Relaxed structures: amorphous Si54La34P12 oxide

A learned potential made each cell by melting and quenching, and DFT then relaxed it at 0 K.

A cell of the glass, with its volume free (La12O66P4Si19), relaxed in r2SCAN+rVV10:
101
Lattice="11.3429 0 0 0 11.3429 0 0 0 11.3429" pbc="T T T"
O 7.095 11.22 0.065
O 2.207 6.299 0.203
La 9.364 0.728 0.493
O 0.632 0.609 0.602
O 4.086 3.668 0.765
O 6.914 5.492 0.772
O 4.973 10.289 1.03
O 9.543 9.666 1.148
Si 6.3 0.097 1.485
O 5.257 1.429 1.498
O 2.483 10.322 1.469
O 10.951 3.113 1.611
O 7.803 7.733 1.675
Si 1.716 0.344 1.777
O 2.634 1.667 1.824
Si 4.05 2.436 1.808
La 3.579 5.71 2.048
O 7.553 1.203 2.14
Si 7.111 6.258 2.157
Si 9.081 8.634 2.234
Si 3.893 10.056 2.245
O 1.64 4.46 2.405
O 10.188 7.492 2.736
O 6.652 10.321 2.687
O 3.731 8.468 2.774
Si 0.269 3.756 2.933
O 5.757 6.438 2.978
O 0.895 0.132 3.133
O 9.791 0.982 3.11
O 4.197 3.314 3.225
O 8.27 5.679 3.151
O 4.047 10.968 3.545
Si 8.258 1.427 3.589
Si 9.734 6.16 3.607
O 10.773 4.973 3.652
O 8.736 9.272 3.744
Si 11.199 1.06 3.944
O 1.553 8.555 4.025
O 0.363 2.582 4.092
Si 7.348 10.109 4.119
P 2.989 8.134 4.173
O 8.207 2.818 4.317
O 3.213 6.627 4.281
O 7.763 0.254 4.661
P 4.397 3.123 4.791
O 5.375 1.946 4.922
O 9.64 6.846 5.112
La 10.969 9.094 5.098
O 6.441 9.356 5.193
O 11 0.198 5.289
O 5.122 4.395 5.279
O 3.717 8.793 5.329
La 5.58 6.921 5.417
O 3.078 2.936 5.477
La 4.666 11.041 5.818
O 7.606 5.622 6.185
La 7.154 3.291 6.269
Si 8.978 6.351 6.534
O 0.17 7.771 6.837
O 9.459 10.057 7.084
O 9.317 2.881 7.175
O 0.469 3.324 7.247
La 10.778 0.987 7.424
O 10.035 5.469 7.362
O 8.568 7.718 7.382
O 4.703 1.928 7.459
O 1.9 0.877 7.574
O 5.236 6.913 7.557
Si 10.415 3.938 7.732
O 6.245 0.046 7.939
La 2.658 3.236 7.929
O 1.02 9.883 7.923
O 3.755 10.27 8.033
P 9.005 9.048 8.108
Si 0.425 8.396 8.272
Si 2.303 10.85 8.348
P 5.714 1.388 8.484
O 6.838 2.426 8.597
O 10.242 8.596 8.987
Si 5.117 6.606 9.126
O 7.953 9.401 9.108
O 2.042 5.174 9.23
O 10.441 3.797 9.373
O 5.062 5.028 9.46
O 1.191 7.663 9.454
O 8.021 5.007 9.604
O 3.726 7.345 9.646
O 10.854 0.659 9.741
O 5.07 1.199 9.857
Si 2.326 6.597 9.947
La 5.558 9.982 9.883
O 6.192 7.535 9.961
O 2.101 11.087 9.956
O 1.608 2.348 10.092
Si 1.001 0.882 10.362
Si 9.21 4.227 10.395
La 8.334 7.089 10.616
La 6.207 3.554 10.767
O 8.599 2.899 11.082
La 0.877 4.253 11.327
O 9.955 5.377 11.285

A cell of the glass, with its volume free (La12O66P4Si19), relaxed in r2SCAN+rVV10:
101
Lattice="11.3635 0 0 0 11.3635 0 0 0 11.3635" pbc="T T T"
Si 4.176 1.365 0.061
O 7.817 9.779 0.136
O 10.627 1.933 0.161
O 1.61 5.263 0.198
La 1.191 0.581 0.461
O 8.876 4.45 0.509
O 0.392 7.983 0.64
Si 3.095 5.59 0.67
O 10.641 10.259 0.679
O 5.282 0.691 1.019
O 3.078 2.107 1.116
O 3.284 7.075 1.257
O 6.725 2.892 1.625
La 10.85 6.082 1.616
La 9.017 2.441 1.739
O 3.911 4.558 1.73
O 2.632 10.487 1.675
O 8.663 7.506 1.81
O 6.682 5.869 2.006
Si 6.02 1.553 2.224
O 11.13 3.823 2.321
O 4.647 9.085 2.341
Si 3.572 3.071 2.36
La 8.617 10.036 2.353
P 7.814 6.599 2.707
O 7.167 0.606 2.792
O 0.757 1.458 2.914
Si 3.452 9.993 2.982
O 4.789 2.294 3.079
O 9.761 0.591 3.266
Si 0.766 3.079 3.305
O 2.342 3.376 3.324
La 4.519 6.87 3.259
O 0.274 10.186 3.353
O 8.814 5.782 3.553
O 0.092 7.506 3.65
O 6.962 7.551 3.695
Si 11.249 0.343 3.767
O 2.488 8.875 3.824
O 3.875 11.09 4.041
Si 0.88 8.843 4.064
O 2.646 6.071 4.312
O 8.923 9.006 4.487
O 0.254 3.446 4.795
Si 7.529 8.426 5.058
O 0.302 0.614 5.289
O 6.326 9.352 5.478
La 10.19 6.832 5.583
O 4.786 5.709 5.722
O 0.482 9.019 5.678
Si 3.171 5.655 5.76
O 7.955 7.248 6.098
La 4.663 10.837 6.109
O 6.901 3.351 6.236
Si 0.884 3.832 6.236
O 2.494 4.183 6.202
Si 1.119 0.913 6.652
O 2.712 0.915 6.714
O 0.075 5.078 6.843
O 2.587 6.746 6.879
O 0.738 2.455 7.125
O 5.327 1.512 7.183
La 6.714 5.576 7.201
Si 0.208 9.555 7.207
P 6.404 2.57 7.425
O 3.552 9.275 7.417
O 9.992 9.365 7.533
O 0.615 11.051 7.598
Si 2.665 8.061 7.826
O 7.638 1.868 8.05
O 9.907 6.919 8.124
O 1.065 8.441 8.06
O 5.762 3.571 8.416
La 3.271 2.469 8.525
O 5.211 6.363 8.595
Si 9.529 8.346 8.745
O 2.853 4.791 8.836
O 9.871 1.257 9.143
La 0.617 5.895 9.137
O 7.979 8.613 9.218
Si 3.871 5.954 9.296
O 7.669 11.045 9.346
Si 8.259 1.226 9.423
O 2.937 7.372 9.353
O 7.986 5.025 9.468
O 10.423 3.839 9.635
O 1.097 2.034 9.743
Si 10.875 2.279 9.95
O 10.44 8.789 10.027
O 5.781 9.496 10.052
P 7.264 9.737 10.11
Si 9.307 4.875 10.363
O 4.671 2.567 10.507
O 3.358 0.295 10.562
O 10.278 6.137 10.645
O 1.278 9.824 10.622
O 7.846 2.043 10.72
O 4.255 5.565 10.838
La 6.415 4.141 11.053
P 0.004 9.197 11.211
La 3.723 9.22 11.353

A cell of the glass, with its volume free (La12O66P4Si19), relaxed in r2SCAN+rVV10:
101
Lattice="11.2456 0 0 0 11.2456 0 0 0 11.2456" pbc="T T T"
O 0.082 9.412 0.125
O 7.188 4.14 0.226
P 5.086 9.539 0.263
O 6.099 10.7 0.277
La 5.712 5.935 0.704
O 5.595 8.268 0.906
O 3.723 9.979 0.876
O 9.301 1.959 0.994
O 2.965 5.52 0.979
La 5.59 1.196 1.843
Si 0.254 9.651 1.763
O 0.953 11.081 1.945
La 1.638 2.014 2.129
O 9.956 9.517 2.215
O 1.247 8.588 2.416
O 3.577 1.119 2.617
Si 9.001 1.793 2.582
O 8.419 0.302 2.817
O 5.482 5.075 2.787
La 1.448 6.317 2.768
O 10.272 6.367 2.796
O 7.773 2.74 3.108
O 10.38 2.162 3.318
O 0.904 3.967 3.291
La 3.046 10.115 3.422
Si 9.088 10.159 3.427
O 7.896 5.923 3.509
O 3.489 7.251 3.485
O 5.447 10.507 3.512
P 9.406 5.957 3.94
Si 6.405 5.413 4.011
O 8.017 9.169 4.006
Si 10.979 3.408 4.252
O 9.724 4.484 4.355
O 10.156 10.711 4.519
O 6.07 1.538 4.571
Si 7.21 2.679 4.692
O 1.461 0.198 4.833
O 5.813 6.765 4.823
Si 4.18 7.074 4.881
Si 5.557 0 4.954
O 6.548 4.144 5.006
O 1.335 5.808 5.182
O 9.506 6.841 5.167
O 4.025 0.207 5.408
Si 0.268 10.49 5.364
O 0.812 8.978 5.463
O 3.772 8.522 5.633
O 0.135 2.796 5.664
O 8.296 2.314 5.77
O 2.868 3.413 5.882
O 3.789 5.864 5.929
Si 2.401 4.917 6.01
La 7.537 8.335 5.999
O 6.385 10.525 6.16
La 2.579 1.239 6.708
La 0.09 7.208 6.769
O 9.635 9.005 6.782
O 11.134 11.129 6.898
O 10.096 4.9 7.215
O 7.452 5.834 7.193
P 3.703 8.659 7.227
La 9.86 2.407 7.317
O 1.899 5.185 7.581
O 5.033 7.975 7.579
O 3.646 10.104 7.682
Si 9.889 10.309 7.685
O 2.469 7.969 7.812
O 8.741 0.138 7.98
Si 8.799 5.397 7.992
La 5.341 5.697 8.07
O 7.526 8.809 8.535
O 4.642 1.293 8.552
O 0.97 2.926 8.627
La 6.277 10.796 8.569
Si 1.991 4.177 8.833
O 9.261 6.763 8.781
O 3.492 3.586 8.927
O 8.471 4.111 9.006
O 10.552 9.677 9.069
O 1.602 0.485 9.241
O 5.972 3.506 9.188
Si 8.039 7.637 9.514
Si 4.629 2.537 9.566
O 10.447 1.619 9.852
Si 0.855 1.759 9.851
O 6.856 6.598 9.878
O 4.745 9.341 10
La 2.351 9.627 9.963
O 7.821 1.866 10.105
Si 7.382 3.479 10.062
O 1.651 5.092 10.13
O 3.996 6.078 10.063
Si 9.91 9.546 10.572
Si 9.17 1.247 10.795
P 2.666 6.08 10.838
O 8.873 8.326 10.756
O 1.993 7.423 10.874
O 9.093 10.9 10.943
O 4.641 2.283 11.129
O 1.394 2.394 11.175

A cell of the glass, with its volume free (La11O65P5Si18), relaxed in r2SCAN+rVV10:
99
Lattice="11.3473 0 0 0 11.3473 0 0 0 11.3473" pbc="T T T"
Si 6.321 4.186 0.03
O 4.606 8.283 0.049
O 9.801 10.061 0.013
O 8.948 7.387 0.25
O 2.185 6.154 0.321
O 1.854 10.54 0.29
O 2.109 1.808 0.689
Si 9.953 6.249 0.715
O 10.054 1.891 0.855
O 9.322 4.814 1.156
Si 2.145 0.313 1.441
O 7.059 3.851 1.449
La 2.929 4.314 1.404
La 6.685 7.733 1.353
La 0.026 9.367 1.461
O 10.901 6.837 1.934
O 3.611 0.188 2.107
P 8.197 4.567 2.264
O 0.846 0.264 2.406
O 7.698 5.908 2.708
O 7.335 9.397 2.66
O 0.853 4.668 2.809
O 4.993 7.332 2.844
O 4.375 4.38 3.047
La 10.815 2.311 3.084
O 8.812 3.618 3.248
Si 0.397 6.162 3.212
O 1.577 7.326 3.374
O 10.21 9.433 3.523
O 2.875 9.618 3.582
Si 3.842 10.973 3.632
O 5.387 10.579 3.943
O 9.616 0.512 4.064
Si 6.725 9.659 4.095
Si 5.091 7.299 4.412
Si 2.301 8.366 4.405
O 10.787 6.263 4.507
P 9.615 10.415 4.473
O 3.28 0.708 4.638
Si 4.746 4.339 4.588
O 5.911 3.264 4.934
O 6.204 8.361 4.972
O 8.154 10.051 4.99
O 5.306 5.841 5.129
O 3.599 7.678 5.144
O 0.361 2.449 5.327
O 1.225 8.845 5.515
O 3.48 4.106 5.567
O 6.862 0.863 5.656
O 10.389 10.35 5.879
Si 6.1 2.18 6.12
Si 11.02 5.957 6.101
La 2.537 1.882 6.346
O 10.247 4.468 6.317
O 1.251 5.852 6.379
Si 0.518 9.885 6.544
Si 10.932 3.021 6.599
O 4.726 1.842 6.922
O 1.489 11.09 6.984
La 3.439 5.956 7.051
O 10.166 6.852 7.114
La 8.332 0.317 7.175
O 9.781 2.102 7.218
O 6.989 2.808 7.367
O 0.624 3.331 7.856
O 0.186 9.211 7.974
O 3.06 3.907 8.255
La 8.581 4.075 8.314
O 5.413 5.397 8.535
O 6.499 0.41 8.815
Si 1.6 4.173 8.849
O 7.976 6.248 8.946
O 8.731 9.938 8.923
O 3.543 8.178 9.032
La 5.031 2.698 9.09
O 1.434 5.784 9.104
La 9.873 7.85 9.082
La 1.928 10.092 9.307
O 2.597 1.174 9.387
Si 6.443 6.244 9.408
O 6.037 7.872 9.395
O 4.908 10.074 9.667
P 4.718 8.505 9.936
O 9.961 3.194 10.013
O 9.013 0.907 10.105
O 7.062 3.503 10.12
P 5.955 11.221 10.115
O 0.132 1.207 10.263
O 1.522 3.489 10.335
O 0.779 8.126 10.43
Si 8.713 10.636 10.373
Si 1.645 1.866 10.458
Si 1.124 6.539 10.57
P 10.097 1.885 10.71
O 10.94 5.905 10.803
O 5.212 0.889 10.889
O 7.115 10.501 10.912
O 6.389 5.823 11.031
O 4.768 3.782 11.343

A cell of the glass, with its volume free (La12O66P4Si19), relaxed in r2SCAN+rVV10:
101
Lattice="11.2389 0 0 0 11.2389 0 0 0 11.2389" pbc="T T T"
O 3.708 4.904 0.01
O 9.851 1.902 0.061
O 3.67 1.697 0.285
Si 7.458 9.563 0.318
La 8.529 3.652 0.389
O 6.208 5.663 0.448
O 11.229 7.678 0.457
Si 5.147 4.489 0.631
Si 9.577 7.293 0.639
O 2.757 9.506 0.643
Si 1.256 6.654 0.725
O 10.828 10.667 0.673
Si 2.193 1.515 0.897
O 0.647 5.18 0.932
O 9.048 5.804 0.863
O 8.771 8.748 0.905
La 4.923 8.14 1.293
O 1.692 2.874 1.572
O 6.487 9.803 1.568
O 2.364 7.005 1.821
Si 0.609 3.973 1.989
O 2.226 0.414 2.081
Si 2.342 10.031 2.138
O 4.905 4.024 2.161
O 10.363 3.509 2.277
O 9.984 7.465 2.541
O 7.423 3.107 2.552
La 10.089 10.017 2.825
O 1.101 9.4 2.95
O 3.675 9.618 3.131
Si 6.024 3.502 3.213
O 7.632 6.889 3.243
O 4.952 6.839 3.284
O 1.288 4.582 3.407
P 9.128 7.093 3.771
Si 6.284 6.367 4.037
O 5.271 2.396 4.121
La 2.55 7.102 4.173
La 9.214 3.514 4.315
O 6.389 4.74 4.257
O 8.051 10.737 4.287
O 9.928 1.083 4.435
O 9.592 5.835 4.438
O 3.493 0.516 4.648
O 9.151 8.333 4.646
O 2.788 3.059 4.663
Si 4.032 10.226 4.658
P 1.49 3.894 4.813
Si 3.99 1.995 4.987
P 8.645 0.599 5.154
O 0.315 3.065 5.211
O 5.446 9.917 5.237
O 7.722 1.824 5.375
O 6.402 6.989 5.524
O 2.919 9.391 5.561
O 1.732 5.111 5.663
O 1.088 7.96 6.009
O 3.836 6.616 6.057
La 7.444 9.251 6.306
O 9.011 0.015 6.533
O 4.432 2.068 6.556
P 1.773 9.198 6.629
Si 5.283 6.628 6.732
O 8.889 3.89 6.756
O 0.949 10.427 6.793
La 11.105 1.376 7.377
La 6.722 3.109 7.365
O 5.888 5.324 7.495
O 1.998 2.235 7.558
La 1.457 6.227 7.715
O 5.59 7.895 7.719
O 8.444 7.683 7.815
Si 3.437 1.677 7.886
O 2.43 8.724 7.965
Si 9.512 4.307 8.211
O 10.27 5.796 8.181
O 3.49 0.125 8.273
O 6.707 10.516 8.312
O 10.628 3.256 8.635
Si 9.755 7.318 8.648
O 11.136 8.116 8.576
O 3.304 5.459 8.671
O 7.591 1.747 8.998
O 4.376 2.477 9.014
La 4.648 9.559 9.007
O 8.212 4.5 9.204
O 10.793 0.086 9.394
Si 7.126 0.309 9.489
La 6.849 6.551 9.478
Si 3.399 6.054 10.129
La 0.91 9.509 10.077
O 9.206 7.313 10.181
O 5.654 0.539 10.305
O 4.389 7.314 10.28
O 1.888 6.686 10.435
Si 4.851 1.939 10.476
O 6.533 8.643 10.577
O 8.008 10.83 10.674
Si 10.811 0.728 10.906
O 1.217 1.108 10.921
O 5.776 3.162 11.073

A cell of the glass, with its volume free (La12O66P4Si19), relaxed in r2SCAN+rVV10:
101
Lattice="11.2748 0 0 0 11.2748 0 0 0 11.2748" pbc="T T T"
O 4.595 3.57 0.345
O 7.014 3.581 0.26
Si 10.534 9.582 0.273
O 5.852 6.883 0.432
O 8.96 9.363 0.453
La 2.384 4.363 0.589
Si 10.294 2.858 0.946
O 3.454 6.495 0.956
O 10.389 6.748 1.027
O 3.455 0.651 1.147
O 9.697 4.29 1.389
O 9.36 1.713 1.613
O 5.224 9.891 1.65
O 0.55 2.752 1.665
La 7.141 8.646 1.714
O 0.118 9.522 1.706
Si 9.595 5.787 2.026
O 8.032 6.183 2.116
La 5.934 4.968 2.222
Si 4.025 10.817 2.159
O 2.665 9.81 2.324
O 3.774 4.013 2.633
Si 1.14 10.123 2.775
O 0.997 0.451 2.9
Si 9.168 1.453 3.21
Si 0.693 1.994 3.151
O 9.229 11.13 3.408
O 1.742 5.355 3.53
O 10.196 5.942 3.509
O 6.075 7.103 3.582
O 4.403 0.146 3.689
O 8.606 8.615 3.724
O 7.782 2.029 3.784
Si 2.725 4.151 3.818
O 10.525 2.123 3.876
O 1.905 2.701 3.97
O 6.781 10.406 3.995
O 6.877 4.419 4.301
O 0.848 9.457 4.255
Si 8.348 10.089 4.286
Si 5.33 10.513 4.728
La 8.228 6.456 4.785
O 4.679 9.038 4.771
La 0.627 6.784 4.911
Si 7.315 3.024 5.037
Si 5.438 7.629 4.991
O 3.622 4.134 5.212
O 4.24 6.625 5.376
O 2.227 0.054 5.68
O 8.79 3.277 5.725
Si 1.236 10.132 5.732
La 3.752 1.72 5.771
O 8.605 10.371 5.85
O 6.199 2.414 6.003
O 10.773 5.174 6.116
O 6.633 7.634 6.092
Si 3.66 5.429 6.238
O 5.296 11.177 6.181
O 9.82 8.073 6.414
O 1.794 8.71 6.424
O 2.133 5.748 6.522
O 11.122 10.513 6.492
Si 9.567 4.283 6.713
Si 9.75 9.656 6.778
O 8.444 5.341 7.237
O 1.872 2.833 7.315
O 4.569 5.056 7.525
O 10.21 3.494 7.992
O 3.679 8.369 8.019
P 2.104 8.541 7.983
O 3.91 1.82 8.231
La 0.857 4.992 8.319
La 8.09 7.617 8.299
O 9.283 9.94 8.292
La 6.204 0.72 8.364
O 1.408 7.317 8.462
P 2.524 2.352 8.617
O 1.704 9.812 8.654
O 8.183 1.752 8.892
Si 5.325 5.173 8.94
O 6.234 8.945 8.868
La 10.299 0.903 8.969
O 6.701 5.927 9.112
Si 4.684 9.098 9.147
O 1.649 1.304 9.325
O 5.717 3.618 9.386
O 4.298 10.615 9.412
O 2.561 3.584 9.563
La 8.474 4.074 9.586
O 9.826 6.261 9.679
O 4.244 5.88 9.987
O 5.794 1.502 10.636
O 10.372 2.788 10.635
O 4.109 8.304 10.551
O 11.248 8.385 10.641
O 0.898 5.731 10.676
Si 10.931 6.789 10.772
La 2.33 10.81 10.765
O 11.055 10.96 10.84
P 5.759 2.965 10.876
P 4.433 6.92 11.176
